Relaxed structures from a DFT study of the Si vacancy at the Si core of the Lomer edge dislocation in SiC (F-43m)

They can include metastable forms and reference structures, such as a clean host or a free molecule. Learned potentials proposed many of the starting structures, and made any amorphous part.

The defect in the perfect supercell (C288Si287, charge -1, net moment 3 μB), relaxed in r2SCAN:
575
Lattice="16.0065 -15.0911 0 16.0065 15.0911 0 0 0 12.3218" pbc="T T T"
C 16.007 -13.206 -0.001
Si 17.784 -12.577 -0.001
C 12.449 -10.691 -0.001
C 17.784 -10.691 -0.001
Si 14.227 -10.063 -0.001
C 8.892 -8.175 -0.001
C 14.227 -8.176 -0.001
C 19.562 -8.176 -0.001
Si 10.67 -7.547 -0.001
Si 16.006 -7.547 -0.001
C 10.67 -5.661 -0.001
C 16.005 -5.661 -0.001
C 21.332 -5.659 0.007
Si 7.113 -5.032 -0.001
Si 12.449 -5.032 -0.001
Si 17.785 -5.033 -0.001
C 7.114 -3.145 -0.001
C 12.449 -3.146 -0.001
C 17.784 -3.146 -0.001
C 23.117 -3.143 0.003
C 28.461 -3.144 -0.001
Si 3.556 -2.517 -0.001
Si 8.892 -2.516 -0.001
Si 14.228 -2.517 -0.001
C 3.557 -0.63 -0.001
C 8.893 -0.631 -0.001
C 14.228 -0.631 -0.001
C 19.563 -0.63 -0.001
C 24.893 -0.622 0.007
C 30.237 -0.629 -0.001
Si 5.335 -0.001 -0.001
Si 10.671 -0.001 -0.001
Si 16.007 -0.002 -0.001
C 5.335 1.884 -0.001
C 10.671 1.883 -0.001
C 16.006 1.884 -0.001
C 21.341 1.885 -0.001
C 26.677 1.886 -0.001
Si 7.114 2.515 -0.001
Si 12.45 2.514 -0.001
Si 23.121 2.513 -0.001
C 7.114 4.397 -0.001
C 12.45 4.396 -0.001
C 17.785 4.4 -0.001
C 23.119 4.401 -0.001
Si 14.226 5.031 -0.001
Si 19.562 5.029 -0.001
Si 24.898 5.028 -0.001
C 8.892 6.91 -0.001
C 19.563 6.916 -0.001
Si 16.003 7.545 -0.001
Si 21.341 7.544 -0.001
C 16.01 9.431 -0.001
C 21.342 9.431 -0.001
Si 17.784 10.059 -0.001
C 17.786 11.946 -0.001
Si 16.005 15.089 -0.001
C 10.747 9.376 0.129
Si 15.116 -12.579 1.539
C 15.116 -10.691 1.539
C 20.453 -10.691 1.539
Si 11.559 -10.063 1.539
Si 16.895 -10.062 1.539
C 11.559 -8.176 1.539
C 16.894 -8.176 1.539
C 22.232 -8.175 1.539
Si 8.002 -7.547 1.539
Si 13.338 -7.548 1.539
Si 18.674 -7.547 1.539
C 8.003 -5.66 1.539
C 13.337 -5.661 1.539
C 18.669 -5.66 1.542
C 24.006 -5.659 1.543
Si 9.781 -5.032 1.539
Si 15.117 -5.032 1.539
Si 20.45 -5.032 1.541
Si 25.784 -5.029 1.524
C 4.447 -3.145 1.539
C 9.782 -3.146 1.539
C 15.117 -3.146 1.539
C 20.45 -3.144 1.541
C 25.784 -3.143 1.543
Si 6.224 -2.516 1.539
Si 11.56 -2.517 1.539
Si 16.896 -2.517 1.539
Si 22.233 -2.518 1.538
Si 27.563 -2.522 1.534
C 0.89 -0.63 1.54
C 6.225 -0.631 1.539
C 11.56 -0.631 1.539
C 16.895 -0.631 1.539
C 22.229 -0.628 1.541
C 27.566 -0.631 1.539
Si 2.667 -0.001 1.539
Si 8.003 -0.001 1.539
Si 13.339 -0.002 1.539
Si 18.675 -0.002 1.539
Si 24.008 0.001 1.54
Si 29.342 -0.005 1.538
C 2.668 1.885 1.539
C 8.003 1.883 1.54
C 13.339 1.883 1.539
C 18.674 1.885 1.539
C 24.007 1.89 1.542
C 29.344 1.885 1.539
Si 4.447 2.515 1.539
Si 9.782 2.515 1.539
Si 15.117 2.515 1.539
Si 20.453 2.513 1.539
Si 25.787 2.512 1.539
C 9.782 4.397 1.54
C 15.117 4.4 1.539
C 20.452 4.401 1.539
C 25.787 4.401 1.539
Si 6.226 5.032 1.538
Si 11.562 5.027 1.541
Si 16.894 5.03 1.539
Si 22.23 5.029 1.539
C 11.562 6.903 1.542
C 16.896 6.915 1.539
C 22.231 6.916 1.539
Si 8.007 7.549 1.534
Si 13.334 7.548 1.538
Si 18.672 7.545 1.539
C 13.351 9.432 1.542
C 18.676 9.431 1.539
Si 15.119 10.059 1.541
Si 20.452 10.06 1.539
C 15.12 11.947 1.54
Si 16.895 12.574 1.539
C 16.006 -13.206 3.079
Si 17.784 -12.577 3.079
C 12.448 -10.691 3.079
C 17.785 -10.691 3.079
Si 14.227 -10.063 3.079
Si 19.564 -10.061 3.079
C 8.892 -8.175 3.079
C 14.227 -8.176 3.079
C 19.563 -8.176 3.079
Si 10.67 -7.547 3.079
Si 16.006 -7.548 3.079
Si 21.344 -7.545 3.078
C 10.67 -5.661 3.079
C 16.003 -5.661 3.08
C 21.339 -5.66 3.081
Si 7.114 -5.031 3.079
Si 12.449 -5.032 3.079
Si 17.783 -5.032 3.08
Si 23.122 -5.032 3.078
C 7.114 -3.145 3.079
C 12.449 -3.146 3.079
C 17.783 -3.145 3.08
C 23.118 -3.144 3.08
C 28.455 -3.146 3.079
Si 3.556 -2.516 3.08
Si 8.892 -2.516 3.079
Si 14.228 -2.517 3.079
Si 19.564 -2.517 3.079
Si 24.899 -2.518 3.078
C 3.558 -0.63 3.079
C 8.893 -0.631 3.079
C 14.228 -0.632 3.079
C 19.561 -0.629 3.08
C 24.896 -0.628 3.081
C 30.234 -0.631 3.079
Si 5.335 0 3.079
Si 10.671 -0.001 3.08
Si 16.006 -0.001 3.079
Si 21.342 -0.002 3.079
Si 26.676 -0.005 3.078
C 5.336 1.885 3.079
C 10.671 1.883 3.08
C 16.006 1.884 3.079
C 21.34 1.886 3.08
C 26.676 1.885 3.079
Si 7.115 2.516 3.079
Si 12.451 2.513 3.08
Si 17.785 2.514 3.079
Si 23.119 2.515 3.08
Si 28.454 2.512 3.079
C 7.114 4.4 3.079
C 12.451 4.395 3.081
C 17.785 4.4 3.079
C 23.119 4.403 3.08
Si 8.894 5.032 3.079
Si 14.227 5.03 3.08
Si 19.562 5.029 3.079
Si 24.898 5.029 3.079
C 8.893 6.916 3.079
C 14.229 6.915 3.079
C 19.564 6.916 3.079
Si 10.673 7.548 3.075
Si 16.005 7.545 3.08
Si 21.341 7.545 3.079
C 10.667 9.433 3.086
C 16.012 9.431 3.081
C 21.343 9.431 3.079
Si 12.446 10.056 3.075
Si 17.786 10.059 3.08
C 17.787 11.946 3.08
Si 14.225 12.572 3.078
Si 16.004 15.088 3.079
Si 15.116 -12.579 4.62
C 15.116 -10.691 4.62
C 20.453 -10.691 4.62
Si 11.559 -10.063 4.62
Si 16.895 -10.062 4.62
C 11.559 -8.176 4.62
C 16.895 -8.176 4.62
C 22.231 -8.175 4.62
Si 8.002 -7.547 4.62
Si 13.338 -7.548 4.62
Si 18.675 -7.546 4.62
C 8.003 -5.66 4.62
C 13.337 -5.661 4.62
C 18.672 -5.66 4.62
C 24.007 -5.659 4.62
Si 9.781 -5.032 4.62
Si 15.116 -5.032 4.62
Si 20.453 -5.032 4.62
Si 25.788 -5.032 4.62
C 4.447 -3.145 4.62
C 9.782 -3.146 4.62
C 15.116 -3.146 4.62
C 20.45 -3.144 4.62
C 25.785 -3.143 4.62
Si 6.225 -2.516 4.62
Si 11.56 -2.517 4.62
Si 16.895 -2.517 4.62
Si 22.232 -2.517 4.62
Si 27.564 -2.52 4.62
C 0.889 -0.63 4.62
C 6.225 -0.63 4.62
C 11.56 -0.632 4.62
C 16.894 -0.63 4.62
C 22.229 -0.629 4.62
C 27.565 -0.631 4.62
Si 2.667 -0.001 4.62
Si 8.004 0 4.62
Si 13.339 -0.003 4.62
Si 18.674 -0.001 4.62
Si 24.009 -0.002 4.62
Si 29.343 -0.004 4.62
C 2.668 1.885 4.62
C 8.004 1.885 4.62
C 13.34 1.881 4.62
C 18.673 1.886 4.62
C 24.008 1.887 4.62
C 29.344 1.884 4.62
Si 4.446 2.515 4.62
Si 9.783 2.516 4.62
Si 15.117 2.514 4.62
Si 20.452 2.514 4.62
Si 25.787 2.512 4.62
C 9.782 4.4 4.62
C 15.118 4.399 4.62
C 20.452 4.401 4.62
C 25.787 4.4 4.62
Si 6.226 5.031 4.62
Si 11.561 5.031 4.62
Si 16.895 5.029 4.62
Si 22.23 5.03 4.62
C 11.56 6.914 4.62
C 16.897 6.915 4.62
C 22.23 6.917 4.62
Si 8.006 7.547 4.62
Si 13.337 7.545 4.62
Si 18.673 7.544 4.62
C 13.339 9.431 4.62
C 18.678 9.431 4.62
Si 15.116 10.058 4.62
Si 20.453 10.06 4.62
C 15.117 11.945 4.62
Si 16.894 12.573 4.62
C 16.006 -13.206 6.16
Si 17.784 -12.577 6.16
C 12.448 -10.691 6.16
C 17.785 -10.691 6.16
Si 14.227 -10.063 6.16
Si 19.564 -10.061 6.16
C 8.892 -8.175 6.16
C 14.227 -8.176 6.16
C 19.563 -8.176 6.16
Si 10.67 -7.547 6.16
Si 16.006 -7.548 6.16
Si 21.344 -7.545 6.161
C 10.67 -5.661 6.16
C 16.003 -5.661 6.159
C 21.339 -5.66 6.159
Si 7.114 -5.031 6.16
Si 12.449 -5.032 6.16
Si 17.783 -5.032 6.159
Si 23.122 -5.032 6.161
C 7.114 -3.145 6.16
C 12.449 -3.146 6.16
C 17.783 -3.145 6.159
C 23.118 -3.144 6.159
C 28.455 -3.146 6.161
Si 3.556 -2.516 6.16
Si 8.892 -2.516 6.16
Si 14.228 -2.517 6.16
Si 19.564 -2.517 6.16
Si 24.899 -2.518 6.161
C 3.558 -0.63 6.16
C 8.893 -0.631 6.16
C 14.228 -0.632 6.16
C 19.561 -0.629 6.159
C 24.896 -0.628 6.159
C 30.234 -0.631 6.16
Si 5.335 0 6.16
Si 10.671 -0.001 6.16
Si 16.006 -0.001 6.16
Si 21.342 -0.002 6.16
Si 26.676 -0.005 6.161
C 5.336 1.885 6.16
C 10.671 1.883 6.16
C 16.006 1.884 6.16
C 21.34 1.886 6.159
C 26.676 1.885 6.16
Si 7.115 2.516 6.16
Si 12.451 2.513 6.159
Si 17.785 2.514 6.16
Si 23.119 2.515 6.159
Si 28.454 2.512 6.16
C 7.114 4.4 6.16
C 12.451 4.395 6.158
C 17.785 4.4 6.16
C 23.119 4.403 6.159
Si 8.894 5.032 6.161
Si 14.227 5.03 6.16
Si 19.562 5.029 6.16
Si 24.898 5.029 6.16
C 8.893 6.916 6.161
C 14.229 6.915 6.16
C 19.564 6.916 6.16
Si 10.673 7.548 6.164
Si 16.005 7.545 6.16
Si 21.341 7.545 6.16
C 10.667 9.433 6.153
C 16.012 9.431 6.158
C 21.343 9.431 6.16
Si 12.446 10.056 6.164
Si 17.786 10.059 6.159
C 17.787 11.946 6.159
Si 14.225 12.572 6.161
Si 16.004 15.088 6.16
Si 15.116 -12.579 7.7
C 15.116 -10.691 7.7
C 20.453 -10.691 7.7
Si 11.559 -10.063 7.7
Si 16.895 -10.062 7.7
C 11.559 -8.176 7.7
C 16.894 -8.176 7.7
C 22.232 -8.175 7.701
Si 8.002 -7.547 7.7
Si 13.338 -7.548 7.7
Si 18.674 -7.547 7.701
C 8.003 -5.66 7.7
C 13.337 -5.661 7.7
C 18.669 -5.66 7.698
C 24.006 -5.659 7.697
Si 9.781 -5.032 7.7
Si 15.117 -5.032 7.7
Si 20.45 -5.032 7.699
Si 25.784 -5.029 7.716
C 4.447 -3.145 7.7
C 9.782 -3.146 7.7
C 15.117 -3.146 7.7
C 20.45 -3.144 7.698
C 25.784 -3.143 7.696
Si 6.224 -2.516 7.7
Si 11.56 -2.517 7.7
Si 16.896 -2.517 7.7
Si 22.233 -2.518 7.701
Si 27.563 -2.522 7.705
C 0.89 -0.63 7.7
C 6.225 -0.631 7.7
C 11.56 -0.631 7.7
C 16.895 -0.631 7.7
C 22.229 -0.628 7.698
C 27.566 -0.631 7.701
Si 2.667 -0.001 7.7
Si 8.003 -0.001 7.7
Si 13.339 -0.002 7.7
Si 18.675 -0.002 7.701
Si 24.008 0.001 7.699
Si 29.342 -0.005 7.701
C 2.668 1.885 7.7
C 8.003 1.883 7.7
C 13.339 1.883 7.7
C 18.674 1.885 7.7
C 24.007 1.89 7.698
C 29.344 1.885 7.7
Si 4.447 2.515 7.7
Si 9.782 2.515 7.7
Si 15.117 2.515 7.7
Si 20.453 2.513 7.7
Si 25.787 2.512 7.701
C 9.782 4.397 7.7
C 15.117 4.4 7.7
C 20.452 4.401 7.7
C 25.787 4.401 7.7
Si 6.226 5.032 7.701
Si 11.562 5.027 7.698
Si 16.894 5.03 7.7
Si 22.23 5.029 7.7
C 11.562 6.903 7.697
C 16.896 6.915 7.7
C 22.231 6.916 7.7
Si 8.007 7.549 7.705
Si 13.334 7.548 7.701
Si 18.672 7.545 7.7
C 13.351 9.432 7.697
C 18.676 9.431 7.7
Si 15.119 10.059 7.698
Si 20.452 10.06 7.7
C 15.12 11.947 7.7
Si 16.895 12.574 7.7
C 10.747 9.376 9.11
C 16.007 -13.206 9.24
Si 17.784 -12.577 9.24
C 12.449 -10.691 9.24
C 17.784 -10.691 9.24
Si 14.227 -10.063 9.24
Si 19.564 -10.061 9.241
C 8.892 -8.175 9.24
C 14.227 -8.176 9.24
C 19.562 -8.176 9.24
Si 10.67 -7.547 9.24
Si 16.006 -7.547 9.24
Si 21.346 -7.544 9.243
C 10.67 -5.661 9.24
C 16.005 -5.661 9.24
C 21.332 -5.659 9.232
Si 7.113 -5.032 9.24
Si 12.449 -5.032 9.24
Si 17.785 -5.033 9.241
Si 23.134 -5.029 9.243
C 7.114 -3.145 9.24
C 12.449 -3.146 9.24
C 17.784 -3.146 9.24
C 23.117 -3.143 9.236
C 28.461 -3.144 9.24
Si 3.556 -2.517 9.24
Si 8.892 -2.516 9.24
Si 14.228 -2.517 9.24
Si 19.566 -2.518 9.241
Si 24.9 -2.531 9.243
C 3.557 -0.63 9.24
C 8.893 -0.631 9.24
C 14.228 -0.631 9.24
C 19.563 -0.63 9.24
C 24.893 -0.622 9.232
C 30.237 -0.629 9.24
Si 5.335 -0.001 9.24
Si 10.671 -0.001 9.24
Si 16.007 -0.002 9.241
Si 21.344 -0.003 9.241
Si 26.675 -0.007 9.243
C 5.335 1.884 9.24
C 10.671 1.883 9.24
C 16.006 1.884 9.24
C 21.341 1.885 9.24
C 26.677 1.886 9.24
Si 7.114 2.515 9.24
Si 12.45 2.514 9.24
Si 17.785 2.514 9.241
Si 23.121 2.513 9.241
Si 28.454 2.512 9.241
C 7.114 4.397 9.24
C 12.45 4.396 9.24
C 17.785 4.4 9.24
C 23.119 4.401 9.24
Si 8.893 5.032 9.241
Si 14.226 5.031 9.241
Si 19.562 5.029 9.241
Si 24.898 5.028 9.24
C 8.892 6.91 9.24
C 14.227 6.915 9.241
C 19.563 6.916 9.24
Si 16.003 7.545 9.241
Si 21.341 7.544 9.24
C 16.01 9.431 9.24
C 21.342 9.431 9.24
Si 17.784 10.059 9.24
C 17.786 11.946 9.24
Si 14.225 12.573 9.241
Si 16.005 15.089 9.24
Si 10.665 7.552 9.251
Si 12.44 10.062 9.251
Si 15.117 -12.576 10.78
C 15.117 -10.69 10.78
C 20.45 -10.695 10.78
Si 11.559 -10.063 10.78
Si 16.896 -10.062 10.78
C 11.559 -8.176 10.78
C 16.895 -8.176 10.78
C 22.227 -8.188 10.781
Si 8.002 -7.547 10.78
Si 13.338 -7.547 10.78
Si 18.675 -7.546 10.781
C 8.003 -5.66 10.78
C 13.338 -5.661 10.78
C 18.672 -5.661 10.78
C 23.854 -5.715 10.781
Si 9.781 -5.032 10.78
Si 15.117 -5.032 10.78
Si 20.458 -5.034 10.781
C 4.447 -3.145 10.78
C 9.781 -3.146 10.78
C 15.117 -3.146 10.78
C 20.453 -3.145 10.781
C 25.787 -2.981 10.781
Si 6.224 -2.516 10.78
Si 11.56 -2.517 10.78
Si 16.897 -2.517 10.781
Si 22.238 -2.521 10.781
Si 27.563 -2.531 10.78
C 0.89 -0.63 10.78
C 6.225 -0.631 10.78
C 11.56 -0.631 10.78
C 16.895 -0.631 10.781
C 22.231 -0.631 10.781
C 27.576 -0.622 10.781
Si 2.667 -0.002 10.78
Si 8.003 -0.001 10.78
Si 13.339 -0.002 10.78
Si 18.675 -0.002 10.781
Si 24.013 -0.006 10.781
Si 29.346 0 10.78
C 2.667 1.884 10.78
C 8.003 1.884 10.78
C 13.339 1.883 10.781
C 18.674 1.885 10.781
C 24.008 1.886 10.781
C 29.348 1.889 10.78
Si 4.445 2.513 10.78
Si 9.782 2.515 10.78
Si 15.117 2.515 10.781
Si 20.453 2.513 10.781
Si 25.787 2.512 10.78
C 9.782 4.397 10.781
C 15.117 4.4 10.781
C 20.452 4.401 10.78
C 25.787 4.401 10.78
Si 6.224 5.027 10.78
Si 11.56 5.031 10.781
Si 16.894 5.03 10.78
Si 22.23 5.029 10.78
C 11.56 6.909 10.781
C 16.896 6.915 10.78
C 22.231 6.916 10.78
Si 13.332 7.549 10.78
Si 18.672 7.545 10.78
Si 8.016 7.553 10.781
C 13.345 9.432 10.78
C 18.676 9.431 10.78
Si 15.114 10.059 10.78
Si 20.452 10.06 10.78
C 15.12 11.946 10.78
Si 16.894 12.574 10.78
Si 19.564 -10.061 12.32
Si 21.346 -7.544 12.318
Si 23.134 -5.029 12.318
Si 19.566 -2.518 12.32
Si 24.9 -2.531 12.318
Si 21.344 -0.003 12.32
Si 26.675 -0.007 12.318
Si 17.785 2.514 12.321
Si 28.454 2.512 12.32
Si 8.893 5.032 12.321
C 14.227 6.915 12.32
Si 10.665 7.552 12.31
Si 12.44 10.062 12.31
Si 14.225 12.573 12.32
